Relaxed structures from a DFT study of Al at the coincidence interface of Ru(0001) with Al-terminated α-Al2O3(0001)

They can include metastable forms and reference structures, such as a clean host or a free molecule. Learned potentials proposed many of the starting structures, and made any amorphous part.

A periodic cell (Al33O48Ru83), relaxed in r2SCAN with the first 28 atoms held:
164
Lattice="8.113 4.684 0 -8.113 4.684 0 0 0 24.559" pbc="T T T"
O 1.325 0.843 20.121
O 0.068 3.117 20.121
O 2.665 3.068 20.121
O -2.732 3.185 20.121
O 5.381 3.185 20.121
O -1.391 5.41 20.121
O 6.722 5.41 20.121
O -3.988 5.459 20.121
O 1.325 5.527 20.121
O 4.125 5.459 20.121
O 0.068 7.801 20.121
O 2.665 7.752 20.121
Al -1.352 2.343 20.735
Al -5.408 4.685 20.735
Al 2.705 4.685 20.735
Al -1.352 7.027 20.735
Ru 0.008 1.559 23.191
Ru 2.704 1.57 23.191
Ru -4.048 3.901 23.191
Ru -1.353 3.912 23.191
Ru 1.346 3.899 23.191
Ru 4.064 3.901 23.191
Ru 6.76 3.912 23.191
Ru -2.71 6.241 23.191
Ru 0.008 6.243 23.191
Ru 5.403 6.241 23.191
Ru 2.704 6.254 23.191
Ru 1.346 8.583 23.191
Ru -4.053 2.342 0.694
Ru -1.35 2.341 0.664
Ru 1.356 2.344 0.695
Ru -8.11 4.682 0.694
Ru -5.406 4.682 0.664
Ru -2.702 4.684 0.7
Ru 0.005 4.682 0.691
Ru 2.706 4.682 0.66
Ru 5.413 4.684 0.701
Ru -4.053 7.026 0.695
Ru -1.35 7.026 0.664
Ru 1.356 7.026 0.701
Ru -2.7 1.559 2.818
Ru 0.005 1.559 2.812
Ru -4.051 3.899 2.818
Ru -1.346 3.899 2.813
Ru 1.355 3.899 2.832
Ru 4.06 3.898 2.813
Ru -5.404 6.245 2.813
Ru -2.702 6.243 2.818
Ru 0.007 6.242 2.813
Ru 2.707 6.242 2.813
Ru -1.347 8.585 2.818
Ru 1.356 8.583 2.817
Ru -4.047 2.339 4.953
Ru -1.343 2.339 4.966
Ru 1.361 2.337 4.962
Ru -8.105 4.678 4.953
Ru -5.399 4.678 4.955
Ru -2.698 4.68 4.959
Ru 0.008 4.68 4.955
Ru 2.714 4.68 4.955
Ru 5.42 4.68 4.96
Ru -4.048 7.023 4.968
Ru -1.345 7.024 4.954
Ru 1.361 7.021 4.973
Ru 0.004 1.549 7.088
Ru -2.694 1.558 7.106
Ru -4.043 3.896 7.095
Ru -1.344 3.896 7.09
Ru 1.36 3.9 7.1
Ru 4.074 3.892 7.087
Ru -5.39 6.236 7.086
Ru -2.695 6.24 7.109
Ru 0.011 6.241 7.089
Ru 2.718 6.247 7.088
Ru -1.339 8.581 7.095
Ru 1.361 8.581 7.106
Ru -4.036 2.34 9.242
Ru -1.329 2.342 9.238
Ru 1.367 2.355 9.183
Ru -5.394 4.67 9.223
Ru -2.691 4.677 9.23
Ru 0.029 4.67 9.208
Ru 2.702 4.668 9.186
Ru 5.43 4.681 9.222
Ru -4.048 7.023 9.249
Ru -1.337 7.022 9.232
Ru 1.365 7.009 9.236
Ru 0.014 9.354 9.242
Ru -2.632 1.522 11.281
Ru 0.021 1.621 11.277
Ru -1.372 3.874 11.297
Ru -4.045 3.969 11.28
Ru 4.082 3.955 11.278
Ru -5.446 6.209 11.276
Ru -2.636 6.203 11.278
Ru 2.662 6.205 11.277
Ru 0.027 6.278 11.298
Ru 1.42 8.539 11.282
Ru -1.404 8.556 11.28
Al 1.447 3.845 11.475
Al -0.003 0.002 13.258
Al -4.055 2.35 13.258
Al -4.053 7.025 13.251
Al -0.06 4.722 13.407
O 1.421 3.843 13.525
O 2.577 1.541 13.597
O 0.033 1.688 13.593
O -1.512 3.853 13.591
O 6.631 3.883 13.601
O -4.032 4.035 13.6
O 4.083 4.027 13.593
O -2.609 6.156 13.594
O 2.581 6.22 13.59
O 5.493 6.152 13.593
O 0.03 6.413 13.592
O 1.446 8.507 13.59
Al -1.361 2.333 14.578
Al -5.414 4.693 14.577
Al 2.699 4.691 14.565
Al -1.363 7.046 14.582
Al 1.348 2.338 14.834
Al -2.722 4.683 14.844
Al 5.399 4.688 14.84
Al 1.352 7.044 14.839
O -0.087 3.102 15.719
O 2.702 3.226 15.733
O -6.688 5.412 15.748
O 1.41 5.408 15.719
O 3.956 5.426 15.749
O -1.336 5.553 15.723
O -1.348 0.884 15.754
O -2.63 3.064 15.754
O -5.403 3.226 15.751
O -4.151 5.431 15.751
O -2.631 7.753 15.752
O -0.095 7.773 15.755
Al -0.003 0.006 16.702
Al 4.05 2.345 16.698
Al -0.003 4.686 16.704
Al 4.049 7.028 16.701
Al -1.364 2.341 17.195
Al -5.411 4.686 17.193
Al 2.706 4.685 17.188
Al -1.353 7.036 17.197
O 0.019 1.459 17.947
O 2.787 1.639 17.949
O 4.075 3.793 17.948
O 1.245 3.943 17.945
O -1.269 3.978 17.947
O 0.019 6.137 17.948
O -2.81 6.282 17.947
O 2.781 6.32 17.947
O -4.038 3.794 17.953
O 6.843 3.984 17.954
O 5.295 6.281 17.954
O 1.243 8.628 17.953
Al 1.352 2.344 19.024
Al -2.705 4.685 19.025
Al 5.408 4.685 19.027
Al 1.352 7.028 19.025
Al 0 0.002 19.281
Al -4.057 2.343 19.281
Al 4.056 2.343 19.279
Al 0 4.685 19.282

A periodic cell (Al33O48Ru83), relaxed in r2SCAN with the first 28 atoms held:
164
Lattice="8.113 4.684 0 -8.113 4.684 0 0 0 24.559" pbc="T T T"
O 1.325 0.843 20.121
O 0.068 3.117 20.121
O 2.665 3.068 20.121
O -2.732 3.185 20.121
O 5.381 3.185 20.121
O -1.391 5.41 20.121
O 6.722 5.41 20.121
O -3.988 5.459 20.121
O 1.325 5.527 20.121
O 4.125 5.459 20.121
O 0.068 7.801 20.121
O 2.665 7.752 20.121
Al -1.352 2.343 20.735
Al -5.408 4.685 20.735
Al 2.705 4.685 20.735
Al -1.352 7.027 20.735
Ru 0.008 1.559 23.191
Ru 2.704 1.57 23.191
Ru -4.048 3.901 23.191
Ru -1.353 3.912 23.191
Ru 1.346 3.899 23.191
Ru 4.064 3.901 23.191
Ru 6.76 3.912 23.191
Ru -2.71 6.241 23.191
Ru 0.008 6.243 23.191
Ru 5.403 6.241 23.191
Ru 2.704 6.254 23.191
Ru 1.346 8.583 23.191
Ru 0.002 0.001 0.69
Ru -4.055 2.343 0.696
Ru -1.35 2.344 0.66
Ru 1.354 2.343 0.708
Ru 4.057 2.344 0.69
Ru -5.409 4.686 0.66
Ru -2.701 4.684 0.698
Ru 0.001 4.684 0.69
Ru 2.705 4.684 0.66
Ru 5.408 4.684 0.698
Ru -1.351 7.027 0.667
Ru 1.353 7.029 0.698
Ru -2.706 1.562 2.813
Ru 0 1.56 2.82
Ru 2.705 1.563 2.82
Ru -6.763 3.906 2.822
Ru -4.056 3.903 2.814
Ru -1.35 3.904 2.822
Ru 1.35 3.904 2.82
Ru 4.055 3.901 2.822
Ru 6.76 3.906 2.813
Ru -2.706 6.245 2.813
Ru 0.001 6.245 2.814
Ru 2.703 6.247 2.813
Ru -4.057 2.342 4.949
Ru -1.358 2.344 4.949
Ru -5.407 4.68 4.949
Ru -0.004 4.689 4.949
Ru 2.708 4.689 4.949
Ru -4.051 7.028 4.949
Ru -0.003 9.363 4.949
Ru 1.352 2.343 4.985
Ru -2.704 4.685 4.959
Ru 5.408 4.685 4.958
Ru -1.353 7.027 4.95
Ru 1.353 7.027 4.959
Ru 0.003 1.56 7.069
Ru 2.704 1.566 7.069
Ru -4.055 3.903 7.095
Ru -1.354 3.908 7.094
Ru 1.348 3.902 7.069
Ru 4.06 3.903 7.094
Ru 6.758 3.906 7.094
Ru -2.706 6.244 7.095
Ru 0.001 6.246 7.094
Ru 2.703 6.249 7.094
Ru 5.405 6.244 7.095
Ru 1.35 8.585 7.094
Ru -4.057 2.343 9.246
Al 1.352 2.343 9.242
Ru -1.36 2.357 9.226
Ru 4.062 2.36 9.244
Ru -5.418 4.672 9.227
Ru -2.706 4.685 9.226
Ru -0.018 4.681 9.244
Ru 2.72 4.685 9.227
Ru 5.41 4.687 9.227
Ru -1.352 7.027 9.231
Ru 1.353 7.026 9.226
Ru 0.011 9.354 9.244
Ru -2.641 1.527 11.277
Ru -0.008 1.6 11.29
Ru -6.704 3.872 11.283
Ru -1.408 3.872 11.284
Ru 1.389 3.894 11.29
Ru 6.703 3.878 11.277
Ru -4.056 3.978 11.277
Ru 4.056 3.97 11.283
Ru -5.436 6.22 11.291
Ru -2.653 6.209 11.276
Ru 2.642 6.211 11.278
Ru 0.008 6.308 11.275
Al -0.004 0.017 13.278
Al -4.056 2.343 13.276
Al 0.016 4.681 13.279
Al -4.068 7.015 13.278
O 2.569 1.533 13.621
O 0.043 1.694 13.621
O 1.446 3.801 13.621
O -1.473 3.872 13.583
O 6.638 3.87 13.587
O -4.026 4.032 13.591
O 4.089 4.025 13.583
O -2.613 6.156 13.587
O 2.58 6.209 13.591
O 5.504 6.156 13.591
O 0.034 6.37 13.587
O 1.441 8.5 13.583
Al -1.35 2.345 14.579
Al -5.412 4.685 14.579
Al 2.706 4.682 14.579
Al -1.352 7.027 14.571
Al -2.705 4.686 14.837
Al 5.411 4.685 14.837
Al 1.352 7.025 14.837
Al 1.353 2.343 14.854
O -1.343 0.877 15.749
O -2.627 3.068 15.742
O -5.398 3.217 15.742
O -4.143 5.425 15.749
O 1.431 5.41 15.749
O 3.971 5.427 15.742
O -1.341 5.562 15.743
O -2.626 7.75 15.743
O -0.089 7.769 15.743
O -0.094 3.085 15.761
O 2.719 3.224 15.761
O -6.68 5.403 15.761
Al -4.056 2.343 16.696
Al 0 4.687 16.7
Al 8.112 4.683 16.7
Al -4.054 7.026 16.7
Al -1.349 2.344 17.191
Al -5.411 4.686 17.191
Al 2.705 4.682 17.19
Al -1.352 7.027 17.187
O 0.021 1.451 17.955
O 2.791 1.636 17.955
O -4.036 3.794 17.951
O 4.081 3.795 17.954
O 1.246 3.942 17.955
O -1.269 3.979 17.954
O 6.846 3.977 17.951
O 0.021 6.137 17.951
O -2.809 6.283 17.951
O 2.791 6.318 17.951
O 5.304 6.284 17.951
O 1.246 8.622 17.954
Al 1.353 2.343 19.021
Al -2.704 4.685 19.021
Al 5.409 4.685 19.021
Al 1.353 7.026 19.021
Al 0.001 0.001 19.277
Al -4.056 2.343 19.275
Al 4.057 2.343 19.277
Al 0 4.685 19.277

A periodic cell (Al33O48Ru83), relaxed in r2SCAN with the first 28 atoms held:
164
Lattice="8.113 4.684 0 -8.113 4.684 0 0 0 24.559" pbc="T T T"
O 1.325 0.843 20.121
O 0.068 3.117 20.121
O 2.665 3.068 20.121
O -2.732 3.185 20.121
O 5.381 3.185 20.121
O -1.391 5.41 20.121
O 6.722 5.41 20.121
O -3.988 5.459 20.121
O 1.325 5.527 20.121
O 4.125 5.459 20.121
O 0.068 7.801 20.121
O 2.665 7.752 20.121
Al -1.352 2.343 20.735
Al -5.408 4.685 20.735
Al 2.705 4.685 20.735
Al -1.352 7.027 20.735
Ru 0.008 1.559 23.191
Ru 2.704 1.57 23.191
Ru -4.048 3.901 23.191
Ru -1.353 3.912 23.191
Ru 1.346 3.899 23.191
Ru 4.064 3.901 23.191
Ru 6.76 3.912 23.191
Ru -2.71 6.241 23.191
Ru 0.008 6.243 23.191
Ru 5.403 6.241 23.191
Ru 2.704 6.254 23.191
Ru 1.346 8.583 23.191
Ru 0.001 0.001 0.703
Ru -4.053 2.342 0.693
Ru -1.351 2.341 0.661
Ru 1.353 2.341 0.697
Ru 4.056 2.342 0.693
Ru -5.409 4.686 0.661
Ru -2.703 4.685 0.703
Ru 0.001 4.687 0.693
Ru 2.705 4.685 0.668
Ru 5.41 4.686 0.697
Ru -1.35 7.027 0.661
Ru 1.352 7.028 0.696
Ru 0.001 1.561 2.822
Ru 2.701 1.562 2.825
Ru -4.057 3.902 2.815
Ru -1.352 3.904 2.815
Ru 1.349 3.903 2.815
Ru 4.057 3.902 2.815
Ru 6.759 3.905 2.822
Ru -2.705 6.246 2.815
Ru 0.001 6.248 2.825
Ru 2.704 6.248 2.815
Ru 5.409 6.243 2.825
Ru 1.351 8.586 2.822
Ru 0 0 4.982
Ru -4.056 2.342 4.954
Ru -1.353 2.346 4.951
Ru 1.353 2.347 4.957
Ru 4.055 2.341 4.953
Ru -5.405 4.683 4.952
Ru -2.704 4.684 4.956
Ru 0 4.685 4.954
Ru 2.704 4.684 4.951
Ru 5.404 4.683 4.957
Ru -1.355 7.023 4.952
Ru 1.356 7.024 4.957
Ru 0 1.548 7.08
Ru -2.71 1.566 7.095
Ru 2.71 1.565 7.095
Ru -4.055 3.896 7.094
Ru -1.348 3.909 7.094
Ru 1.347 3.91 7.095
Ru 4.053 3.896 7.095
Ru 6.771 3.911 7.08
Ru -2.712 6.247 7.094
Ru 0 6.238 7.095
Ru 2.711 6.247 7.095
Ru 1.339 8.593 7.08
Ru -4.056 2.342 9.244
Ru -1.367 2.345 9.228
Ru 1.368 2.346 9.226
Ru 4.056 2.342 9.245
Ru -5.398 4.697 9.227
Ru -2.704 4.685 9.229
Ru 0 4.685 9.244
Ru 2.705 4.685 9.231
Ru 5.399 4.697 9.226
Ru -1.346 7.012 9.227
Ru 1.347 7.012 9.227
Al 0 0.001 9.347
Ru 2.631 1.524 11.286
Ru 0.003 1.687 11.319
Ru 6.651 3.844 11.319
Ru -1.405 3.876 11.276
Ru 1.402 3.87 11.276
Ru -4.053 3.963 11.275
Ru 4.062 3.964 11.276
Ru -2.653 6.214 11.275
Ru 2.65 6.221 11.277
Ru 5.478 6.201 11.286
Ru 0.004 6.328 11.286
Ru 1.459 8.523 11.319
Al 0.001 0.001 13.217
Al -4.056 2.343 13.279
Al 4.057 2.342 13.279
Al 0.001 4.685 13.279
O 2.577 1.525 13.582
O 0.035 1.677 13.604
O 1.445 3.811 13.59
O -1.477 3.867 13.588
O 6.644 3.877 13.604
O -4.025 4.031 13.589
O 4.091 4.031 13.59
O -2.609 6.156 13.588
O 2.578 6.213 13.59
O 5.505 6.154 13.582
O 0.032 6.375 13.582
O 1.435 8.5 13.604
Al -1.349 2.34 14.576
Al -5.412 4.684 14.576
Al 2.705 4.685 14.574
Al -1.35 7.03 14.576
Al 1.35 2.339 14.841
Al -2.704 4.685 14.837
Al 5.414 4.684 14.841
Al 1.351 7.031 14.841
O -2.628 3.065 15.741
O -0.089 3.086 15.746
O -5.396 3.22 15.746
O 2.717 3.219 15.743
O -4.144 5.429 15.741
O 1.429 5.408 15.743
O 3.969 5.428 15.743
O -1.339 5.56 15.741
O -2.626 7.749 15.746
O -1.345 0.882 15.755
O -6.676 5.41 15.755
O -0.09 7.763 15.755
Al 0.001 0.001 16.696
Al -4.056 2.344 16.698
Al 4.058 2.342 16.698
Al 0 4.684 16.698
Al -1.352 2.34 17.189
Al -5.41 4.686 17.189
Al 2.705 4.685 17.189
Al -1.349 7.028 17.189
O -4.035 3.795 17.95
O 1.247 3.94 17.95
O -1.268 3.977 17.95
O -2.809 6.283 17.95
O 0.023 1.452 17.952
O 2.791 1.637 17.952
O 4.078 3.794 17.95
O 6.846 3.978 17.952
O 0.022 6.134 17.952
O 2.789 6.319 17.95
O 5.302 6.284 17.952
O 1.246 8.624 17.952
Al 1.353 2.343 19.021
Al -2.704 4.685 19.02
Al 5.409 4.685 19.021
Al 1.353 7.027 19.021
Al 0.001 0.001 19.276
Al -4.056 2.343 19.277
Al 4.057 2.343 19.277
Al 0.001 4.685 19.277

A periodic cell (Al33O48Ru83), relaxed in r2SCAN with the first 28 atoms held:
164
Lattice="8.113 4.684 0 -8.113 4.684 0 0 0 24.559" pbc="T T T"
O 1.325 0.843 20.121
O 0.068 3.117 20.121
O 2.665 3.068 20.121
O -2.732 3.185 20.121
O 5.381 3.185 20.121
O -1.391 5.41 20.121
O 6.722 5.41 20.121
O -3.988 5.459 20.121
O 1.325 5.527 20.121
O 4.125 5.459 20.121
O 0.068 7.801 20.121
O 2.665 7.752 20.121
Al -1.352 2.343 20.735
Al -5.408 4.685 20.735
Al 2.705 4.685 20.735
Al -1.352 7.027 20.735
Ru 0.008 1.559 23.191
Ru 2.704 1.57 23.191
Ru -4.048 3.901 23.191
Ru -1.353 3.912 23.191
Ru 1.346 3.899 23.191
Ru 4.064 3.901 23.191
Ru 6.76 3.912 23.191
Ru -2.71 6.241 23.191
Ru 0.008 6.243 23.191
Ru 5.403 6.241 23.191
Ru 2.704 6.254 23.191
Ru 1.346 8.583 23.191
Ru 0 0.001 0.69
Ru -4.055 2.344 0.691
Ru -1.351 2.343 0.668
Ru 1.352 2.344 0.696
Ru 4.058 2.343 0.695
Ru -5.406 4.684 0.662
Ru -2.704 4.684 0.696
Ru 0.001 4.684 0.691
Ru 2.703 4.684 0.662
Ru 5.411 4.685 0.696
Ru -1.352 7.029 0.663
Ru 1.353 7.027 0.701
Ru -2.706 1.562 2.819
Ru 0 1.561 2.819
Ru 2.704 1.563 2.813
Ru -6.762 3.904 2.813
Ru -4.054 3.902 2.822
Ru -1.353 3.905 2.819
Ru 1.348 3.902 2.822
Ru 4.056 3.903 2.813
Ru 6.76 3.908 2.822
Ru -2.706 6.246 2.813
Ru 0 6.245 2.813
Ru 2.704 6.247 2.813
Ru 4.056 2.343 4.948
Ru 0.003 4.69 4.948
Ru 4.05 7.027 4.949
Ru 0.002 9.364 4.948
Ru -1.353 2.343 4.98
Ru 1.358 2.344 4.954
Ru -5.409 4.686 4.952
Ru -2.708 4.69 4.954
Ru 2.704 4.685 4.952
Ru 5.405 4.68 4.954
Ru -1.352 7.028 4.952
Ru 1.352 7.027 4.955
Ru -2.705 1.566 7.069
Ru -0.004 1.561 7.069
Ru -6.761 3.906 7.094
Ru -4.061 3.904 7.092
Ru -1.35 3.903 7.069
Ru 1.353 3.908 7.093
Ru 4.052 3.903 7.094
Ru -5.407 6.244 7.094
Ru -2.705 6.25 7.094
Ru -0.003 6.246 7.093
Ru 2.704 6.244 7.094
Ru -1.35 8.586 7.092
Al -1.354 2.343 9.247
Ru 4.055 2.343 9.245
Ru -4.064 2.36 9.242
Ru 1.36 2.357 9.224
Ru -5.41 4.687 9.226
Ru -2.721 4.685 9.224
Ru 0.017 4.683 9.243
Ru 2.705 4.686 9.227
Ru 5.416 4.671 9.224
Ru -1.353 7.026 9.226
Ru 1.351 7.028 9.23
Ru -0.013 9.356 9.243
Ru 2.639 1.532 11.277
Ru 0.019 1.599 11.289
Ru -6.707 3.874 11.274
Ru -1.393 3.904 11.29
Ru 1.403 3.865 11.282
Ru 6.7 3.881 11.283
Ru -4.048 3.969 11.282
Ru 4.063 3.977 11.277
Ru -2.645 6.205 11.276
Ru 2.648 6.216 11.276
Ru 5.43 6.213 11.289
Ru 0 6.311 11.276
Al 0.004 0.017 13.279
Al 4.057 2.343 13.274
Al -0.015 4.681 13.279
Al 4.069 7.015 13.279
O 2.578 1.53 13.593
O 0.028 1.696 13.619
O 1.442 3.817 13.581
O -1.482 3.861 13.619
O 6.641 3.87 13.581
O -4.025 4.025 13.581
O 4.092 4.03 13.592
O -2.612 6.153 13.593
O 2.582 6.213 13.587
O 5.511 6.155 13.619
O 0.033 6.37 13.587
O 1.443 8.498 13.587
Al -1.352 2.343 14.596
Al -5.407 4.684 14.572
Al 2.703 4.685 14.572
Al -1.351 7.028 14.573
Al 1.349 2.342 14.842
Al -2.702 4.682 14.842
Al 5.41 4.688 14.842
Al 1.353 7.027 14.834
O -5.396 3.219 15.742
O 2.715 3.22 15.743
O -6.679 5.405 15.75
O -4.144 5.426 15.743
O 1.429 5.408 15.742
O 3.964 5.425 15.75
O -2.626 7.751 15.743
O -0.088 7.77 15.743
O -1.342 0.875 15.762
O -2.628 3.068 15.761
O -0.086 3.085 15.762
O -1.34 5.566 15.75
Al -4.057 2.343 16.7
Al 4.057 2.343 16.695
Al -8.112 4.683 16.7
Al 0.001 4.686 16.7
Al -1.351 2.343 17.198
Al -5.409 4.685 17.188
Al 2.706 4.685 17.188
Al -1.351 7.025 17.188
O 0.023 1.451 17.956
O 2.79 1.636 17.95
O -4.037 3.795 17.953
O 4.079 3.793 17.951
O 1.248 3.942 17.953
O -1.266 3.979 17.956
O 6.846 3.975 17.953
O 0.023 6.137 17.951
O -2.811 6.283 17.95
O 2.788 6.32 17.951
O 5.302 6.282 17.956
O 1.247 8.623 17.951
Al 1.353 2.343 19.021
Al -2.704 4.685 19.021
Al 5.409 4.684 19.021
Al 1.353 7.027 19.02
Al 0.001 0.001 19.277
Al -4.056 2.343 19.277
Al 4.057 2.343 19.276
Al 0.001 4.685 19.277

A periodic cell (Al33O48Ru84), relaxed in r2SCAN with the first 28 atoms held:
165
Lattice="8.113 4.684 0 -8.113 4.684 0 0 0 24.559" pbc="T T T"
O 1.325 0.843 20.121
O 0.068 3.117 20.121
O 2.665 3.068 20.121
O -2.732 3.185 20.121
O 5.381 3.185 20.121
O -1.391 5.41 20.121
O 6.722 5.41 20.121
O -3.988 5.459 20.121
O 1.325 5.527 20.121
O 4.125 5.459 20.121
O 0.068 7.801 20.121
O 2.665 7.752 20.121
Al -1.352 2.343 20.735
Al -5.408 4.685 20.735
Al 2.705 4.685 20.735
Al -1.352 7.027 20.735
Ru 0.008 1.559 23.191
Ru 2.704 1.57 23.191
Ru -4.048 3.901 23.191
Ru -1.353 3.912 23.191
Ru 1.346 3.899 23.191
Ru 4.064 3.901 23.191
Ru 6.76 3.912 23.191
Ru -2.71 6.241 23.191
Ru 0.008 6.243 23.191
Ru 5.403 6.241 23.191
Ru 2.704 6.254 23.191
Ru 1.346 8.583 23.191
Ru -1.351 2.344 0.642
Ru -5.408 4.685 0.642
Ru 2.705 4.684 0.642
Ru -1.351 7.027 0.641
Ru 0.001 0.001 0.669
Ru -4.056 2.343 0.667
Ru 1.353 2.343 0.674
Ru 4.057 2.344 0.669
Ru -2.704 4.685 0.673
Ru 0 4.685 0.669
Ru 5.41 4.685 0.673
Ru 1.353 7.026 0.673
Ru -2.706 1.562 2.767
Ru 0.001 1.561 2.772
Ru 2.703 1.563 2.772
Ru -6.763 3.905 2.768
Ru -4.057 3.903 2.768
Ru -1.351 3.904 2.768
Ru 1.35 3.902 2.772
Ru 4.055 3.901 2.768
Ru 6.76 3.904 2.768
Ru -2.706 6.245 2.768
Ru 0 6.245 2.768
Ru 2.704 6.246 2.768
Ru -4.056 2.342 4.882
Ru -1.355 2.344 4.885
Ru 1.352 2.342 4.905
Ru 4.058 2.345 4.888
Ru -5.409 4.682 4.886
Ru -2.708 4.685 4.885
Ru -0.004 4.684 4.888
Ru 2.707 4.686 4.885
Ru 5.411 4.688 4.885
Ru -1.352 7.027 4.883
Ru 1.354 7.023 4.885
Ru 0.002 9.365 4.888
Ru -0.02 1.55 6.995
Ru -4.047 3.894 7.006
Ru -1.364 3.909 6.995
Ru 1.351 3.926 6.995
Ru 4.067 3.91 6.995
Ru 6.75 3.898 7.003
Ru -5.389 6.234 6.995
Ru -2.695 6.239 7.003
Ru 5.395 6.241 7.006
Ru 0 6.257 7.003
Ru 2.707 6.259 7.006
Ru 1.352 8.575 6.995
Ru 1.352 2.342 9.038
Ru -1.38 2.363 9.082
Ru 4.095 2.367 9.097
Ru -5.413 4.65 9.082
Ru -2.717 4.682 9.136
Ru -0.042 4.706 9.097
Ru 2.736 4.698 9.082
Ru 5.414 4.697 9.136
Ru -1.352 7.026 9.129
Ru 1.361 7.016 9.136
Ru 0.001 9.321 9.098
Ru -4.057 2.342 9.161
Ru -0.015 1.522 11.025
Ru 1.326 3.935 11.024
Ru -5.367 6.253 11.024
Ru -2.624 1.534 11.207
Ru -6.712 3.899 11.189
Ru -1.379 3.863 11.189
Ru 4.036 3.947 11.189
Ru 6.699 3.887 11.198
Ru -4.073 3.987 11.206
Ru -2.66 6.2 11.197
Ru 2.641 6.189 11.206
Ru 0.017 6.307 11.196
Al 1.352 2.343 12.848
Al -0.029 0.016 13.203
Al -4.057 2.344 13.234
Al 0.027 4.703 13.202
Al -4.055 6.995 13.203
O -6.684 3.865 13.632
O -1.425 3.858 13.631
O 6.625 3.875 13.588
O -4.044 4.038 13.595
O 4.052 3.991 13.632
O -2.611 6.145 13.589
O 2.582 6.191 13.596
O 5.517 6.169 13.596
O 0.041 6.379 13.588
O 0.123 1.615 13.921
O 2.597 1.644 13.922
O 1.336 3.771 13.921
Al -1.372 2.349 14.649
Al -5.404 4.665 14.649
Al 2.719 4.7 14.649
Al -1.352 7.027 14.566
Al -2.698 4.688 14.839
Al 5.408 4.679 14.84
Al 1.346 7.031 14.839
Al 1.352 2.343 15.368
O -1.37 0.872 15.802
O -2.643 3.08 15.767
O -5.401 3.199 15.767
O -4.126 5.405 15.802
O 1.439 5.436 15.802
O 3.988 5.435 15.767
O -1.34 5.571 15.761
O -2.619 7.746 15.761
O -0.097 7.766 15.761
O -0.154 3.084 15.928
O 2.747 3.277 15.928
O -6.649 5.353 15.928
Al -4.056 2.343 16.705
Al -0.011 4.733 16.739
Al -4.009 7.013 16.739
Al -0.035 9.336 16.739
Al -1.352 7.027 17.185
Al -1.361 2.356 17.253
Al -5.415 4.671 17.253
Al 2.72 4.686 17.253
O 0.018 1.444 17.988
O 2.798 1.637 17.988
O -4.034 3.788 17.976
O 4.103 3.798 17.997
O 1.242 3.948 17.988
O -1.283 3.997 17.997
O 6.841 3.967 17.973
O 0.015 6.146 17.973
O -2.798 6.284 17.973
O 2.795 6.324 17.976
O 5.297 6.285 17.976
O 1.237 8.602 17.997
Al 1.353 2.343 19.046
Al -2.704 4.687 19.032
Al 5.411 4.684 19.032
Al 1.351 7.026 19.032
Al -4.056 2.343 19.283
Al 4.059 2.347 19.291
Al -0.004 4.685 19.291
Al 0.003 9.365 19.291
